Relaxed surfaces of LaMoO4 (P21/c)

Miller indices refer to the conventional cell with roughly a = 7.6 Å, b = 5.6 Å, c = 7.8 Å, beta = 101.0°. A slab's termination, or an adsorbate's site, needn't be the most stable one. Unless it was free, the lattice is the bulk crystal's, which may come from another functional.

A (012) slab (12 La, 12 Mo and 48 O atoms), relaxed in r2SCAN+U with the first 26 atoms held:
72
Lattice="7.5242 0 0 -1.5807 13.5086 0 0 0 25.5404" pbc="T T F"
O 0.493 10.06 9.753
O 5.45 7.95 10.1
O 1.514 12.697 10.505
O 6.241 0.515 10.582
O 6.699 5.277 10.556
O 2.003 6.106 10.661
O 4.731 2.844 10.824
Mo 0.839 4.673 11.031
O 3.639 9.691 11.03
Mo 0.049 11.491 10.986
La 1.609 8.402 11.251
La 2.4 1.449 11.392
O 5.908 10.842 11.398
O 0.035 2.667 11.64
La 3.544 12.06 11.646
La 4.334 5.106 11.787
O 2.304 3.818 12.008
Mo 5.104 8.836 12.007
Mo 5.894 2.018 12.052
O 1.212 10.664 12.214
O 3.941 7.403 12.378
O 4.43 0.812 12.533
O -0.755 8.231 12.482
O -0.297 12.994 12.456
O 0.493 5.558 12.938
O 5.45 3.449 13.285
O 2.005 0.886 6.836
O 2.815 3.711 7.171
O 1.873 10.554 7.32
O -0.941 9.55 7.416
O 4.809 7.255 7.583
O 5.402 0.652 7.735
O 6.425 5.004 7.831
Mo 1.762 2.385 7.875
Mo 0.704 9.357 8.034
La 1.76 12.899 8.1
La 2.34 5.931 8.309
O -0.016 1.92 8.428
La 5.187 3.056 8.535
O 0.038 7.278 8.546
Mo 5.895 6.476 8.735
O 2.364 8.313 8.733
La 4.363 9.565 8.669
Mo 5.157 13.489 8.871
O -0.745 12.665 9.048
O 3.035 1.67 9.069
O 4.012 11.901 9.079
O 1.39 3.988 9.34
O 4.36 5.305 9.359
O 1.584 8.205 13.681
O 4.552 9.523 13.697
O 6.688 0.84 13.989
O 1.929 1.608 13.958
O 2.909 11.842 13.968
Mo 0.787 0.019 14.168
O 3.58 5.197 14.306
Mo 0.046 7.034 14.305
La 1.578 3.946 14.369
O 5.906 6.229 14.498
La 0.762 10.452 14.506
O 5.961 11.588 14.619
La 3.602 7.581 14.729
La 4.183 0.612 14.938
Mo 5.238 4.152 15.005
O -0.483 8.507 15.208
Mo 4.18 11.127 15.163
O 0.543 12.859 15.303
O 1.133 6.255 15.456
O 6.883 3.955 15.623
O 4.069 2.956 15.719
O 3.121 9.802 15.862
O 3.936 12.625 16.203

A (012) slab with OH added as an adsorbate (1 H, 12 La, 12 Mo and 49 O atoms, net moment 1 μB), relaxed in r2SCAN+U with the first 23 atoms held:
74
Lattice="7.5242 0 0 -1.5807 13.5086 0 0 0 25.5404" pbc="T T F"
O 2.005 0.886 6.837
O 2.815 3.711 7.171
O 1.873 10.554 7.32
O -0.941 9.55 7.416
O 4.809 7.255 7.584
O 5.402 0.652 7.736
O 6.425 5.004 7.832
Mo 1.762 2.385 7.876
Mo 0.704 9.357 8.034
La 1.76 12.899 8.101
La 2.34 5.931 8.309
O -0.016 1.92 8.428
La 5.187 3.056 8.536
O 0.038 7.278 8.547
Mo 5.895 6.476 8.736
O 2.364 8.313 8.734
La 4.363 9.565 8.669
Mo 5.157 13.489 8.871
O -0.745 12.665 9.049
O 3.035 1.67 9.07
O 4.012 11.901 9.079
O 1.39 3.988 9.341
O 4.36 5.305 9.359
O 0.47 9.973 9.782
O 5.405 7.81 10.099
O 1.569 12.76 10.431
O 6.3 0.437 10.642
O 6.77 5.338 10.664
O 2.066 6.114 10.656
O 4.891 2.845 10.797
O 3.562 9.644 10.888
Mo -0.011 11.605 10.962
Mo 0.86 4.658 11.08
La 1.63 8.357 11.277
O 5.791 10.801 11.311
La 2.547 1.588 11.437
O 0.238 2.748 11.583
La 3.504 11.949 11.616
La 4.375 5.269 11.749
Mo 5.17 8.888 11.933
Mo 6.043 1.991 12.055
O 2.431 3.939 12.161
O 1.14 10.752 12.223
O -0.363 13.164 12.342
O -0.729 8.343 12.407
O 3.987 7.452 12.45
O 4.445 0.878 12.654
O 0.634 5.71 13.077
O 5.617 3.683 13.19
O 4.474 9.709 13.518
O 1.625 8.211 13.694
O 6.725 0.972 14.025
O 1.976 1.663 13.983
O 3.049 11.955 14
Mo 0.805 0.099 14.114
Mo 0.238 7.037 14.423
La 1.801 4.019 14.504
O 3.728 5.349 14.485
La 0.808 10.496 14.512
O 5.864 11.715 14.528
O 6.032 6.355 14.573
La 3.754 7.801 14.814
La 4.176 0.67 14.939
Mo 5.363 4.272 14.944
Mo 4.208 11.147 15.248
O 0.527 12.903 15.247
O -0.316 8.577 15.273
O 4.141 2.974 15.53
O 6.971 4.012 15.62
O 1.262 6.285 15.631
O 2.754 9.989 15.657
H 5.988 9.323 15.938
O 5.075 9.616 16.18
O 3.966 12.477 16.356

A (012) slab with O added as an adsorbate (12 La, 12 Mo and 49 O atoms), relaxed in r2SCAN+U with the first 23 atoms held:
73
Lattice="7.5242 0 0 -1.5807 13.5086 0 0 0 25.5404" pbc="T T F"
O 2.005 0.886 6.837
O 2.815 3.711 7.171
O 1.873 10.554 7.32
O -0.941 9.55 7.416
O 4.809 7.255 7.584
O 5.402 0.652 7.736
O 6.425 5.004 7.832
Mo 1.762 2.385 7.876
Mo 0.704 9.357 8.034
La 1.76 12.899 8.101
La 2.34 5.931 8.309
O -0.016 1.92 8.428
La 5.187 3.056 8.536
O 0.038 7.278 8.547
Mo 5.895 6.476 8.736
O 2.364 8.313 8.734
La 4.363 9.565 8.669
Mo 5.157 13.489 8.871
O -0.745 12.665 9.049
O 3.035 1.67 9.07
O 4.012 11.901 9.079
O 1.39 3.988 9.341
O 4.36 5.305 9.359
O 0.498 9.931 9.803
O 5.377 7.827 10.089
O 1.576 12.706 10.463
O 6.28 0.447 10.635
O 6.754 5.367 10.641
O 2.065 6.118 10.658
O 4.846 2.837 10.782
O 3.506 9.658 10.935
Mo -0.003 11.565 10.927
Mo 0.835 4.67 11.065
O 5.773 10.73 11.16
La 1.624 8.336 11.337
La 2.623 1.639 11.394
O 0.225 2.776 11.505
La 4.348 5.275 11.739
La 3.539 11.951 11.718
Mo 5.167 8.916 11.908
Mo 6.06 2.025 12.051
O 2.416 3.927 12.147
O -0.452 13.259 12.12
O 0.909 10.682 12.327
O 3.947 7.477 12.44
O -0.765 8.285 12.377
O 4.492 0.853 12.672
O 0.62 5.661 13.037
O 5.571 3.706 13.147
O 4.549 9.739 13.552
Mo 0.63 0.106 13.815
O 1.597 8.15 13.838
O 5.285 12.32 13.823
O 6.865 1.406 13.948
O 1.956 1.576 13.868
O 2.724 11.797 14.043
O 5.938 6.181 14.43
Mo 0.156 6.923 14.424
La 1.712 3.923 14.474
O 3.604 5.301 14.492
La 3.898 7.695 14.739
La 0.711 10.325 14.653
La 3.992 0.535 14.883
Mo 5.255 4.171 14.929
O 0.142 12.805 15.034
O -0.579 8.385 15.2
Mo 4.192 11.144 15.255
O 3.992 2.889 15.463
O 6.821 3.917 15.667
O 1.061 6.118 15.674
O 3.062 9.823 15.837
O 5.811 10.703 15.753
O 3.84 12.561 16.259

A (012) slab with O added as an adsorbate (12 La, 12 Mo and 49 O atoms), relaxed in r2SCAN+U with the first 23 atoms held:
73
Lattice="7.5242 0 0 -1.5807 13.5086 0 0 0 25.5404" pbc="T T F"
O 2.005 0.886 6.837
O 2.815 3.711 7.171
O 1.873 10.554 7.32
O -0.941 9.55 7.416
O 4.809 7.255 7.584
O 5.402 0.652 7.736
O 6.425 5.004 7.832
Mo 1.762 2.385 7.876
Mo 0.704 9.357 8.034
La 1.76 12.899 8.101
La 2.34 5.931 8.309
O -0.016 1.92 8.428
La 5.187 3.056 8.536
O 0.038 7.278 8.547
Mo 5.895 6.476 8.736
O 2.364 8.313 8.734
La 4.363 9.565 8.669
Mo 5.157 13.489 8.871
O -0.745 12.665 9.049
O 3.035 1.67 9.07
O 4.012 11.901 9.079
O 1.39 3.988 9.341
O 4.36 5.305 9.359
O 0.529 9.959 9.79
O 5.366 7.85 10.092
O 1.57 12.7 10.471
O 6.276 0.455 10.626
O 6.752 5.387 10.625
O 2.066 6.124 10.655
O 4.846 2.85 10.782
Mo 0.025 11.588 10.945
O 3.527 9.672 10.966
Mo 0.829 4.674 11.061
O 5.808 10.587 11.135
La 1.632 8.345 11.309
La 2.558 1.614 11.418
O 0.201 2.788 11.505
La 4.34 5.231 11.745
La 3.555 12 11.747
Mo 5.201 8.933 11.91
Mo 6.046 2.02 12.053
O 2.392 3.932 12.131
O -0.436 13.234 12.128
O -0.742 8.231 12.317
O 0.918 10.668 12.317
O 4.024 7.491 12.388
O 4.468 0.839 12.633
O 0.604 5.673 13.041
O 5.582 3.705 13.153
O 4.749 9.629 13.514
O 5.244 12.166 13.744
O 1.656 8.153 13.784
Mo 0.61 0.119 13.886
O 1.994 1.635 13.889
O 6.775 1.346 13.958
O 2.74 11.82 14.035
O 3.642 5.307 14.398
Mo 0.196 6.949 14.421
La 1.742 3.923 14.477
O 5.976 6.209 14.538
La 3.852 7.652 14.74
La 0.811 10.393 14.673
La 3.968 0.565 14.856
Mo 5.312 4.177 14.941
O 0.208 12.801 15.046
O -0.507 8.443 15.142
Mo 4.303 11.258 15.268
O 4.047 2.95 15.517
O 6.91 3.932 15.626
O 1.166 6.195 15.665
O 3.158 9.856 15.723
O 5.871 10.753 15.835
O 3.879 12.629 16.284

A (012) slab with O added as an adsorbate (12 La, 12 Mo and 49 O atoms), relaxed in r2SCAN+U with the first 23 atoms held:
73
Lattice="7.5242 0 0 -1.5807 13.5086 0 0 0 25.5404" pbc="T T F"
O 2.005 0.886 6.837
O 2.815 3.711 7.171
O 1.873 10.554 7.32
O -0.941 9.55 7.416
O 4.809 7.255 7.584
O 5.402 0.652 7.736
O 6.425 5.004 7.832
Mo 1.762 2.385 7.876
Mo 0.704 9.357 8.034
La 1.76 12.899 8.101
La 2.34 5.931 8.309
O -0.016 1.92 8.428
La 5.187 3.056 8.536
O 0.038 7.278 8.547
Mo 5.895 6.476 8.736
O 2.364 8.313 8.734
La 4.363 9.565 8.669
Mo 5.157 13.489 8.871
O -0.745 12.665 9.049
O 3.035 1.67 9.07
O 4.012 11.901 9.079
O 1.39 3.988 9.341
O 4.36 5.305 9.359
O 0.535 9.983 9.808
O 5.378 7.838 10.073
O 1.529 12.62 10.457
O 6.287 0.444 10.636
O 6.754 5.383 10.635
O 2.067 6.128 10.653
O 4.848 2.838 10.778
O 3.581 9.681 10.945
Mo 0.025 11.561 10.985
Mo 0.832 4.679 11.067
O 5.884 10.796 11.16
La 2.559 1.63 11.424
La 1.659 8.335 11.351
O 0.201 2.794 11.517
La 4.353 5.229 11.743
La 3.585 11.974 11.8
Mo 5.17 8.875 11.912
Mo 6.047 2.008 12.057
O 2.408 3.925 12.133
O -0.402 13.177 12.13
O -0.716 8.33 12.32
O 0.967 10.665 12.322
O 3.995 7.451 12.424
O 4.462 0.824 12.62
O 0.636 5.676 13.031
O 5.556 3.684 13.159
O 4.58 9.674 13.542
O 5.216 12.206 13.737
O 1.638 8.152 13.819
Mo 0.607 0.111 13.891
O 1.988 1.626 13.868
O 6.783 1.36 13.95
O 2.696 11.821 14.05
O 5.965 6.207 14.438
Mo 0.183 6.937 14.431
La 1.731 3.917 14.483
O 3.63 5.312 14.478
La 0.8 10.365 14.708
La 3.902 7.715 14.764
La 3.974 0.564 14.862
Mo 5.271 4.182 14.938
O 0.174 12.804 15.067
O -0.523 8.412 15.192
Mo 4.279 11.224 15.243
O 4.014 2.919 15.501
O 6.853 3.936 15.649
O 1.094 6.139 15.68
O 3.105 9.871 15.78
O 5.857 10.724 15.796
O 3.896 12.625 16.246

A (012) slab (12 La, 12 Mo and 48 O atoms, net moment 2 μB), relaxed in r2SCAN+U with the first 23 atoms held:
72
Lattice="7.5242 0 0 -1.5807 13.5086 0 0 0 25.5404" pbc="T T F"
O 2.005 0.886 6.837
O 2.815 3.711 7.171
O 1.873 10.554 7.32
O -0.941 9.55 7.416
O 4.809 7.255 7.584
O 5.402 0.652 7.736
O 6.425 5.004 7.832
Mo 1.762 2.385 7.876
Mo 0.704 9.357 8.034
La 1.76 12.899 8.101
La 2.34 5.931 8.309
O -0.016 1.92 8.428
La 5.187 3.056 8.536
O 0.038 7.278 8.547
Mo 5.895 6.476 8.736
O 2.364 8.313 8.734
La 4.363 9.565 8.669
Mo 5.157 13.489 8.871
O -0.745 12.665 9.049
O 3.035 1.67 9.07
O 4.012 11.901 9.079
O 1.39 3.988 9.341
O 4.36 5.305 9.359
O 0.527 9.995 9.796
O 5.379 7.835 10.071
O 1.543 12.631 10.447
O 6.304 0.44 10.642
O 6.746 5.376 10.63
O 2.058 6.121 10.648
O 4.858 2.839 10.787
O 3.591 9.688 10.945
Mo 0.031 11.565 10.99
Mo 0.824 4.675 11.067
O 5.896 10.803 11.17
La 1.639 8.331 11.309
La 2.561 1.626 11.447
O 0.203 2.791 11.541
La 3.609 11.99 11.742
La 4.35 5.216 11.75
Mo 5.147 8.851 11.933
Mo 6.045 1.997 12.071
O 2.393 3.935 12.138
O -0.356 13.165 12.172
O -0.731 8.307 12.334
O 1.028 10.663 12.271
O 3.964 7.437 12.41
O 4.46 0.826 12.619
O 0.58 5.697 13.046
O 5.551 3.667 13.191
O 4.574 9.622 13.573
O 1.594 8.175 13.739
O 6.766 1.232 13.947
O 1.999 1.641 13.911
O 5.484 12.009 13.854
Mo 0.673 0.069 13.954
O 2.719 11.861 13.96
Mo 0.119 7.011 14.414
La 1.691 3.947 14.473
O 3.612 5.288 14.451
O 5.932 6.265 14.503
La 0.912 10.382 14.641
La 3.739 7.703 14.774
La 4.05 0.606 14.917
Mo 5.271 4.2 14.964
Mo 4.166 11.226 15.137
O -0.524 8.536 15.192
O 0.254 12.808 15.17
O 4.055 2.948 15.58
O 6.878 3.983 15.643
O 1.097 6.255 15.645
O 2.939 9.782 15.731
O 3.925 12.659 16.231

A (012) slab with O2H added as an adsorbate (1 H, 12 La, 12 Mo and 50 O atoms, net moment 1 μB), relaxed in r2SCAN+U with the first 23 atoms held:
75
Lattice="7.5242 0 0 -1.5807 13.5086 0 0 0 25.5404" pbc="T T F"
O 2.005 0.886 6.837
O 2.815 3.711 7.171
O 1.873 10.554 7.32
O -0.941 9.55 7.416
O 4.809 7.255 7.584
O 5.402 0.652 7.736
O 6.425 5.004 7.832
Mo 1.762 2.385 7.876
Mo 0.704 9.357 8.034
La 1.76 12.899 8.101
La 2.34 5.931 8.309
O -0.016 1.92 8.428
La 5.187 3.056 8.536
O 0.038 7.278 8.547
Mo 5.895 6.476 8.736
O 2.364 8.313 8.734
La 4.363 9.565 8.669
Mo 5.157 13.489 8.871
O -0.745 12.665 9.049
O 3.035 1.67 9.07
O 4.012 11.901 9.079
O 1.39 3.988 9.341
O 4.36 5.305 9.359
O 0.49 9.957 9.797
O 5.391 7.833 10.082
O 1.573 12.723 10.437
O 6.299 0.429 10.643
O 6.76 5.348 10.662
O 2.064 6.118 10.659
O 4.878 2.838 10.789
O 3.547 9.656 10.911
Mo -0.002 11.585 10.989
Mo 0.85 4.662 11.073
La 1.652 8.354 11.317
O 5.774 10.792 11.267
La 2.544 1.596 11.417
O 0.221 2.751 11.556
La 3.509 11.96 11.609
La 4.358 5.25 11.759
Mo 5.2 8.9 11.903
Mo 6.045 1.982 12.045
O 2.413 3.928 12.148
O -0.708 8.317 12.334
O 1.054 10.731 12.317
O -0.369 13.187 12.299
O 4.011 7.463 12.44
O 4.439 0.864 12.633
O 0.638 5.701 13.059
O 5.586 3.65 13.184
O 4.556 9.706 13.542
O 1.66 8.188 13.803
O 6.729 0.99 13.969
O 1.993 1.66 13.965
O 2.952 11.93 13.996
Mo 0.804 0.105 14.072
O 3.696 5.349 14.428
Mo 0.234 6.992 14.417
O 5.852 11.751 14.383
La 1.81 4.009 14.512
O 6.021 6.208 14.559
La 0.788 10.389 14.645
La 3.967 7.762 14.776
La 4.138 0.691 14.904
Mo 5.366 4.228 14.943
O -0.546 8.488 15.08
Mo 4.231 11.241 15.174
O 0.489 12.898 15.245
O 4.086 3.005 15.556
O 6.97 3.907 15.599
O 1.166 6.233 15.684
O 3.017 9.922 15.713
O 4.024 12.638 16.233
O 5.289 10.096 16.485
O -0.891 10.573 16.768
H -1.062 11.485 17.047

A (012) slab with O2H added as an adsorbate (1 H, 12 La, 12 Mo and 50 O atoms, net moment 1 μB), relaxed in r2SCAN+U with the first 23 atoms held:
75
Lattice="7.5242 0 0 -1.5807 13.5086 0 0 0 25.5404" pbc="T T F"
O 2.005 0.886 6.837
O 2.815 3.711 7.171
O 1.873 10.554 7.32
O -0.941 9.55 7.416
O 4.809 7.255 7.584
O 5.402 0.652 7.736
O 6.425 5.004 7.832
Mo 1.762 2.385 7.876
Mo 0.704 9.357 8.034
La 1.76 12.899 8.101
La 2.34 5.931 8.309
O -0.016 1.92 8.428
La 5.187 3.056 8.536
O 0.038 7.278 8.547
Mo 5.895 6.476 8.736
O 2.364 8.313 8.734
La 4.363 9.565 8.669
Mo 5.157 13.489 8.871
O -0.745 12.665 9.049
O 3.035 1.67 9.07
O 4.012 11.901 9.079
O 1.39 3.988 9.341
O 4.36 5.305 9.359
O 0.474 9.952 9.792
O 5.357 7.806 10.097
O 1.575 12.716 10.429
O 6.294 0.44 10.637
O 2.076 6.13 10.649
O 6.784 5.365 10.663
O 4.872 2.853 10.783
O 3.517 9.656 10.909
Mo -0.034 11.609 10.941
Mo 0.873 4.667 11.089
O 5.752 10.794 11.247
La 1.626 8.349 11.321
La 2.56 1.638 11.414
O 0.216 2.782 11.592
La 4.413 5.306 11.726
La 3.476 11.965 11.659
Mo 5.136 8.907 11.895
Mo 6.024 1.994 12.053
O 2.45 3.978 12.182
O -0.381 13.237 12.23
O -0.747 8.364 12.316
O 1.017 10.737 12.284
O 3.948 7.481 12.48
O 4.432 0.825 12.618
O 0.679 5.679 13.044
O 5.484 3.633 13.199
O 4.519 9.742 13.528
O 1.515 8.185 13.837
O 6.701 1.041 13.945
O 1.963 1.71 13.927
Mo 0.791 0.177 14.002
O 2.892 11.809 14.081
O 5.92 6.169 14.213
O 5.828 11.822 14.229
Mo 0.16 6.96 14.361
La 0.481 10.379 14.498
La 1.806 4.01 14.576
La 4.117 0.659 14.911
Mo 5.269 4.273 14.949
O 3.646 5.418 14.896
La 4.15 7.83 14.859
O -0.767 8.396 15.075
Mo 4.344 11.274 15.182
O 0.422 12.901 15.164
O 3.984 2.916 15.441
O 0.915 6.151 15.691
O 6.751 3.937 15.793
O 2.574 10.071 15.754
O 4.996 10.011 16.243
O 4.132 12.683 16.21
O 2.705 9.069 16.804
H 3.516 9.417 17.234

A (012) slab with O2H added as an adsorbate (1 H, 12 La, 12 Mo and 50 O atoms, net moment 1 μB), relaxed in r2SCAN+U with the first 23 atoms held:
75
Lattice="7.5242 0 0 -1.5807 13.5086 0 0 0 25.5404" pbc="T T F"
O 2.005 0.886 6.837
O 2.815 3.711 7.171
O 1.873 10.554 7.32
O -0.941 9.55 7.416
O 4.809 7.255 7.584
O 5.402 0.652 7.736
O 6.425 5.004 7.832
Mo 1.762 2.385 7.876
Mo 0.704 9.357 8.034
La 1.76 12.899 8.101
La 2.34 5.931 8.309
O -0.016 1.92 8.428
La 5.187 3.056 8.536
O 0.038 7.278 8.547
Mo 5.895 6.476 8.736
O 2.364 8.313 8.734
La 4.363 9.565 8.669
Mo 5.157 13.489 8.871
O -0.745 12.665 9.049
O 3.035 1.67 9.07
O 4.012 11.901 9.079
O 1.39 3.988 9.341
O 4.36 5.305 9.359
O 0.471 9.967 9.787
O 5.402 7.818 10.098
O 1.57 12.725 10.435
O 6.297 0.439 10.637
O 6.766 5.341 10.654
O 2.056 6.118 10.652
O 4.887 2.846 10.792
O 3.547 9.648 10.93
Mo -0.026 11.595 10.977
Mo 0.854 4.656 11.069
La 1.616 8.362 11.28
O 5.771 10.776 11.308
La 2.559 1.588 11.421
O 0.241 2.747 11.554
La 3.509 11.963 11.615
La 4.371 5.262 11.747
Mo 6.056 1.998 12.046
Mo 5.166 8.879 11.964
O 2.429 3.932 12.14
O 1.044 10.731 12.29
O -0.383 13.204 12.28
O 3.954 7.452 12.439
O -0.745 8.293 12.427
O 4.465 0.863 12.633
O 0.625 5.685 13.059
O 5.651 3.694 13.173
O 4.564 9.635 13.63
O 1.597 8.207 13.704
O 6.74 1.077 14
O 2.014 1.657 13.953
O 2.943 11.895 13.975
Mo 0.759 0.11 14.053
O 5.774 11.839 14.32
O 3.76 5.302 14.391
Mo 0.274 6.97 14.424
La 1.834 3.963 14.483
O 6.056 6.343 14.637
La 0.751 10.463 14.6
La 3.706 7.695 14.801
La 4.121 0.656 14.901
Mo 5.396 4.233 14.941
Mo 4.193 11.204 15.21
O 0.468 12.883 15.204
O -0.216 8.481 15.394
O 4.159 2.976 15.538
O 7.014 3.985 15.597
O 1.353 6.217 15.59
O 2.907 9.951 15.708
H 6.162 8.478 16.237
O 3.945 12.603 16.248
O 5.446 10.16 16.324
O 5.244 8.781 16.619

A (012) slab (12 La, 12 Mo and 48 O atoms), relaxed in r2SCAN+U with the first 23 atoms held:
72
Lattice="7.5242 0 0 -1.5807 13.5086 0 0 0 25.5404" pbc="T T F"
O 2.005 0.886 6.837
O 2.815 3.711 7.171
O 1.873 10.554 7.32
O -0.941 9.55 7.416
O 4.809 7.255 7.584
O 5.402 0.652 7.736
O 6.425 5.004 7.832
Mo 1.762 2.385 7.876
Mo 0.704 9.357 8.034
La 1.76 12.899 8.101
La 2.34 5.931 8.309
O -0.016 1.92 8.428
La 5.187 3.056 8.536
O 0.038 7.278 8.547
Mo 5.895 6.476 8.736
O 2.364 8.313 8.734
La 4.363 9.565 8.669
Mo 5.157 13.489 8.871
O -0.745 12.665 9.049
O 3.035 1.67 9.07
O 4.012 11.901 9.079
O 1.39 3.988 9.341
O 4.36 5.305 9.359
O 0.48 9.958 9.793
O 5.412 7.837 10.082
O 1.575 12.736 10.429
O 6.309 0.42 10.644
O 2.061 6.12 10.649
O 6.765 5.358 10.678
O 4.879 2.83 10.801
O 3.553 9.651 10.909
Mo -0.017 11.606 10.957
Mo 0.854 4.654 11.059
La 1.654 8.348 11.327
O 5.78 10.794 11.282
La 2.584 1.594 11.451
O 0.237 2.744 11.526
La 3.482 11.954 11.619
La 4.365 5.235 11.76
Mo 5.213 8.892 11.894
Mo 6.071 1.972 12.051
O 2.392 3.956 12.156
O 1.072 10.736 12.262
O -0.318 13.188 12.322
O 4.005 7.461 12.414
O -0.692 8.335 12.378
O 4.478 0.838 12.648
O 0.66 5.823 13.121
O 5.648 3.67 13.183
O 4.594 9.686 13.531
O 6.774 0.988 13.935
O 1.681 8.312 13.851
O 2.015 1.711 13.97
O 2.907 11.826 14.016
Mo 0.868 0.133 14.097
O 3.755 5.339 14.357
O 6.061 11.7 14.424
La 1.846 4.036 14.521
Mo 0.268 7.085 14.486
La 0.74 10.514 14.526
O 6.072 6.275 14.69
La 3.946 7.704 14.754
La 4.28 0.635 14.975
Mo 5.444 4.239 14.951
Mo 4.334 11.178 15.085
O -0.507 8.605 15.199
O 0.575 12.953 15.263
O 4.193 3.052 15.593
O -0.451 3.947 15.582
O 1.271 6.345 15.713
O 3.594 9.824 16.004
O 4.146 12.711 16.117

A (012) slab with OH added as an adsorbate (1 H, 12 La, 12 Mo and 49 O atoms, net moment 1 μB), relaxed in r2SCAN+U with the first 23 atoms held:
74
Lattice="7.5242 0 0 -1.5807 13.5086 0 0 0 25.5404" pbc="T T F"
O 2.005 0.886 6.837
O 2.815 3.711 7.171
O 1.873 10.554 7.32
O -0.941 9.55 7.416
O 4.809 7.255 7.584
O 5.402 0.652 7.736
O 6.425 5.004 7.832
Mo 1.762 2.385 7.876
Mo 0.704 9.357 8.034
La 1.76 12.899 8.101
La 2.34 5.931 8.309
O -0.016 1.92 8.428
La 5.187 3.056 8.536
O 0.038 7.278 8.547
Mo 5.895 6.476 8.736
O 2.364 8.313 8.734
La 4.363 9.565 8.669
Mo 5.157 13.489 8.871
O -0.745 12.665 9.049
O 3.035 1.67 9.07
O 4.012 11.901 9.079
O 1.39 3.988 9.341
O 4.36 5.305 9.359
O 0.481 9.952 9.795
O 5.405 7.854 10.095
O 1.564 12.735 10.414
O 6.318 0.43 10.639
O 2.077 6.134 10.623
O 6.768 5.364 10.686
O 4.865 2.817 10.796
O 3.529 9.673 10.907
Mo -0.037 11.608 10.927
Mo 0.877 4.686 11.068
La 1.668 8.333 11.338
O 5.758 10.822 11.254
La 2.536 1.613 11.41
O 0.166 2.798 11.625
La 3.462 11.973 11.587
La 4.423 5.208 11.829
Mo 5.173 8.908 11.887
Mo 6.013 1.967 12.086
O 2.395 3.922 12.111
O 1.057 10.754 12.25
O -0.371 13.183 12.296
O 3.996 7.504 12.42
O -0.684 8.474 12.376
O 4.411 0.755 12.624
O 0.79 5.844 13.001
O 5.355 3.428 13.332
O 4.549 9.762 13.534
O 1.984 1.703 13.938
O 1.592 8.309 13.926
O 6.712 0.907 13.969
Mo 0.856 0.141 14.07
O 6.033 6.194 14.11
O 2.823 11.714 14.078
O 3.642 5.371 14.227
Mo 0.199 7.027 14.365
La 0.536 10.398 14.428
La 1.804 4.045 14.51
O 5.964 11.691 14.477
La 4.185 0.821 14.908
La 4.207 7.643 14.867
Mo 5.243 4.355 15.059
O -0.742 8.46 15.135
Mo 4.259 11.225 15.076
O 0.542 12.927 15.206
O 3.935 3.061 15.624
O 6.869 3.965 15.565
O 0.985 6.211 15.675
O 3.913 9.84 16.113
O 4.071 12.63 16.135
O 4.735 5.795 16.527
H 5.173 5.724 17.379

A (012) slab with OH added as an adsorbate (1 H, 12 La, 12 Mo and 49 O atoms, net moment 1 μB), relaxed in r2SCAN+U with the first 23 atoms held:
74
Lattice="7.5242 0 0 -1.5807 13.5086 0 0 0 25.5404" pbc="T T F"
O 2.005 0.886 6.837
O 2.815 3.711 7.171
O 1.873 10.554 7.32
O -0.941 9.55 7.416
O 4.809 7.255 7.584
O 5.402 0.652 7.736
O 6.425 5.004 7.832
Mo 1.762 2.385 7.876
Mo 0.704 9.357 8.034
La 1.76 12.899 8.101
La 2.34 5.931 8.309
O -0.016 1.92 8.428
La 5.187 3.056 8.536
O 0.038 7.278 8.547
Mo 5.895 6.476 8.736
O 2.364 8.313 8.734
La 4.363 9.565 8.669
Mo 5.157 13.489 8.871
O -0.745 12.665 9.049
O 3.035 1.67 9.07
O 4.012 11.901 9.079
O 1.39 3.988 9.341
O 4.36 5.305 9.359
O 0.486 9.946 9.798
O 5.416 7.866 10.084
O 1.568 12.72 10.405
O 6.324 0.454 10.647
O 2.075 6.127 10.629
O 6.773 5.389 10.672
O 4.857 2.871 10.772
O 3.541 9.658 10.915
Mo -0.029 11.6 10.936
Mo 0.865 4.675 11.047
La 1.677 8.324 11.327
O 5.767 10.81 11.261
La 2.576 1.61 11.403
La 3.473 11.961 11.58
O 0.15 2.851 11.709
La 4.427 5.149 11.812
Mo 5.197 8.886 11.884
Mo 6.018 1.957 12.134
O 2.395 3.915 12.092
O 1.065 10.748 12.263
O -0.364 13.182 12.286
O 4.029 7.469 12.407
O -0.665 8.442 12.374
O 4.428 0.695 12.584
O 0.761 5.814 13.008
O 5.275 3.254 13.379
O 4.579 9.714 13.545
O 2.039 1.67 13.933
O 1.633 8.263 13.93
O 6.755 0.851 14.034
Mo 0.903 0.109 14.077
O 2.885 11.699 14.064
O 3.666 5.308 14.193
O 6.039 6.164 14.197
Mo 0.225 6.998 14.386
La 0.597 10.377 14.448
La 1.793 4 14.463
O 6.012 11.649 14.513
La 4.195 7.62 14.826
La 4.244 0.823 14.885
Mo 5.236 4.335 15.118
O -0.693 8.444 15.136
Mo 4.295 11.203 15.09
O 0.61 12.894 15.189
O 6.885 3.869 15.473
O 3.937 3.06 15.708
O 1.031 6.168 15.677
O 3.908 9.808 16.103
O 4.082 12.595 16.156
O 4.822 5.711 16.564
H 4.43 5.372 17.373
